Relaxed crystal structures

Ti3N4 (Pm-3m), relaxed in r2SCAN:
{"group": "Pm-3m", "cell": {"a": 4.141}, "sites": [["Ti", "3c", 0, 0.5, 0.5], ["N", "1b", 0.5, 0.5, 0.5], ["N", "3d", 0.5, 0, 0]]}

Ti9Pt7N2 (Pm-3m), relaxed in r2SCAN:
{"group": "Pm-3m", "cell": {"a": 8.026}, "sites": [["N", "1a", 0, 0, 0], ["N", "3d", 0.5, 0, 0], ["Ti", "6e", 0.2537, 0, 0], ["Ti", "12h", 0.2581, 0.5, 0], ["Pt", "8g", 0.2505, 0.2505, 0.2505], ["Pt", "6f", 0.2295, 0.5, 0.5]]}

Ti9Ir7N2 (Pm-3m), relaxed in r2SCAN:
{"group": "Pm-3m", "cell": {"a": 7.94}, "sites": [["N", "1a", 0, 0, 0], ["N", "3d", 0.5, 0, 0], ["Ti", "6e", 0.2522, 0, 0], ["Ti", "12h", 0.2592, 0.5, 0], ["Ir", "8g", 0.2548, 0.2548, 0.2548], ["Ir", "6f", 0.2511, 0.5, 0.5]]}

Ti9Pt7N2 (Pm-3m), relaxed in PBEsol:
{"group": "Pm-3m", "cell": {"a": 7.966}, "sites": [["N", "1a", 0, 0, 0], ["N", "3d", 0.5, 0, 0], ["Ti", "6e", 0.2531, 0, 0], ["Ti", "12h", 0.2565, 0.5, 0], ["Pt", "8g", 0.2514, 0.2514, 0.2514], ["Pt", "6f", 0.2299, 0.5, 0.5]]}

Ti9Pt7N2 (Pm-3m), no spin, relaxed in r2SCAN:
{"group": "Pm-3m", "cell": {"a": 8.025}, "sites": [["N", "1a", 0, 0, 0], ["N", "3d", 0.5, 0, 0], ["Ti", "6e", 0.2532, 0, 0], ["Ti", "12h", 0.2564, 0.5, 0], ["Pt", "8g", 0.2504, 0.2504, 0.2504], ["Pt", "6f", 0.2265, 0.5, 0.5]]}

Ti13Pt19N6 (Pm-3m), relaxed in r2SCAN:
{"group": "Pm-3m", "cell": {"a": 8.017}, "sites": [["Ti", "1a", 0, 0, 0], ["Ti", "12i", 0, 0.2642, 0.2642], ["N", "6e", 0.2498, 0, 0], ["Pt", "3d", 0.5, 0, 0], ["Pt", "3c", 0, 0.5, 0.5], ["Pt", "1b", 0.5, 0.5, 0.5], ["Pt", "12j", 0.5, 0.2451, 0.2451]]}

Ti13Re3Pt16N6 (Pm-3m), no spin, relaxed in r2SCAN:
{"group": "Pm-3m", "cell": {"a": 8}, "sites": [["Ti", "1a", 0, 0, 0], ["Ti", "12i", 0, 0.2656, 0.2656], ["N", "6e", 0.2525, 0, 0], ["Re", "3d", 0.5, 0, 0], ["Pt", "3c", 0, 0.5, 0.5], ["Pt", "1b", 0.5, 0.5, 0.5], ["Pt", "12j", 0.5, 0.2468, 0.2468]]}

Ti7Ru3Pt6N3 (Pm-3m), relaxed in r2SCAN:
{"group": "Pm-3m", "cell": {"a": 7.948}, "sites": [["Ti", "1a", 0, 0, 0], ["Ti", "12i", 0, 0.2674, 0.2674], ["N", "6e", 0.2522, 0, 0], ["Ru", "3d", 0.5, 0, 0], ["Ru", "3c", 0, 0.5, 0.5], ["Ti", "1b", 0.5, 0.5, 0.5], ["Pt", "12j", 0.5, 0.2484, 0.2484]]}

Ti7Ir6Pt3N3 (Pm-3m), relaxed in r2SCAN:
{"group": "Pm-3m", "cell": {"a": 7.95}, "sites": [["Ti", "1a", 0, 0, 0], ["Ti", "12i", 0, 0.2669, 0.2669], ["N", "6e", 0.2505, 0, 0], ["Pt", "3d", 0.5, 0, 0], ["Pt", "3c", 0, 0.5, 0.5], ["Ti", "1b", 0.5, 0.5, 0.5], ["Ir", "12j", 0.5, 0.2485, 0.2485]]}

Ti7Ni3Pt6N3 (Pm-3m), relaxed in PBEsol:
{"group": "Pm-3m", "cell": {"a": 7.815}, "sites": [["Ti", "1a", 0, 0, 0], ["Ti", "12i", 0, 0.268, 0.268], ["N", "6e", 0.2616, 0, 0], ["Ni", "3d", 0.5, 0, 0], ["Ni", "3c", 0, 0.5, 0.5], ["Ti", "1b", 0.5, 0.5, 0.5], ["Pt", "12j", 0.5, 0.2462, 0.2462]]}

Ti7Pt6Cu3N3 (Pm-3m), relaxed in r2SCAN:
{"group": "Pm-3m", "cell": {"a": 7.912}, "sites": [["Ti", "1a", 0, 0, 0], ["Ti", "12i", 0, 0.2668, 0.2668], ["N", "6e", 0.2576, 0, 0], ["Cu", "3d", 0.5, 0, 0], ["Cu", "3c", 0, 0.5, 0.5], ["Ti", "1b", 0.5, 0.5, 0.5], ["Pt", "12j", 0.5, 0.2455, 0.2455]]}

Ti13Mo4Pt15N6 (Pm-3m), relaxed in r2SCAN:
{"group": "Pm-3m", "cell": {"a": 8.014}, "sites": [["Ti", "1a", 0, 0, 0], ["Ti", "12i", 0, 0.2682, 0.2682], ["N", "6e", 0.251, 0, 0], ["Pt", "3d", 0.5, 0, 0], ["Mo", "3c", 0, 0.5, 0.5], ["Mo", "1b", 0.5, 0.5, 0.5], ["Pt", "12j", 0.5, 0.2523, 0.2523]]}

Ti13Rh4Pt15N6 (Pm-3m), relaxed in PBEsol:
{"group": "Pm-3m", "cell": {"a": 7.925}, "sites": [["Ti", "1a", 0, 0, 0], ["Ti", "12i", 0, 0.2636, 0.2636], ["N", "6e", 0.2516, 0, 0], ["Rh", "3d", 0.5, 0, 0], ["Pt", "3c", 0, 0.5, 0.5], ["Rh", "1b", 0.5, 0.5, 0.5], ["Pt", "12j", 0.5, 0.2468, 0.2468]]}

Ti13Pt19N6 (Pm-3m), relaxed in PBEsol:
{"group": "Pm-3m", "cell": {"a": 7.966}, "sites": [["Ti", "1a", 0, 0, 0], ["Ti", "12i", 0, 0.2637, 0.2637], ["N", "6e", 0.2499, 0, 0], ["Pt", "3d", 0.5, 0, 0], ["Pt", "3c", 0, 0.5, 0.5], ["Pt", "1b", 0.5, 0.5, 0.5], ["Pt", "12j", 0.5, 0.2458, 0.2458]]}

Ti13Rh4Pt15N6 (Pm-3m), relaxed in r2SCAN:
{"group": "Pm-3m", "cell": {"a": 7.976}, "sites": [["Ti", "1a", 0, 0, 0], ["Ti", "12i", 0, 0.2642, 0.2642], ["N", "6e", 0.251, 0, 0], ["Rh", "3d", 0.5, 0, 0], ["Pt", "3c", 0, 0.5, 0.5], ["Rh", "1b", 0.5, 0.5, 0.5], ["Pt", "12j", 0.5, 0.2462, 0.2462]]}

Ti13Ir4Pd15N6 (Pm-3m), relaxed in PBEsol:
{"group": "Pm-3m", "cell": {"a": 7.908}, "sites": [["Ti", "1a", 0, 0, 0], ["Ti", "12i", 0, 0.2643, 0.2643], ["N", "6e", 0.251, 0, 0], ["Ir", "3d", 0.5, 0, 0], ["Pd", "3c", 0, 0.5, 0.5], ["Ir", "1b", 0.5, 0.5, 0.5], ["Pd", "12j", 0.5, 0.2509, 0.2509]]}

Ti13Ni6Pt12N6 (Pm-3m), relaxed in r2SCAN:
{"group": "Pm-3m", "cell": {"a": 7.847}, "sites": [["Ti", "1a", 0, 0, 0], ["Ti", "12i", 0, 0.2677, 0.2677], ["N", "6e", 0.2611, 0, 0], ["Ni", "3d", 0.5, 0, 0], ["Ni", "3c", 0, 0.5, 0.5], ["Pt", "12j", 0.5, 0.2463, 0.2463]]}
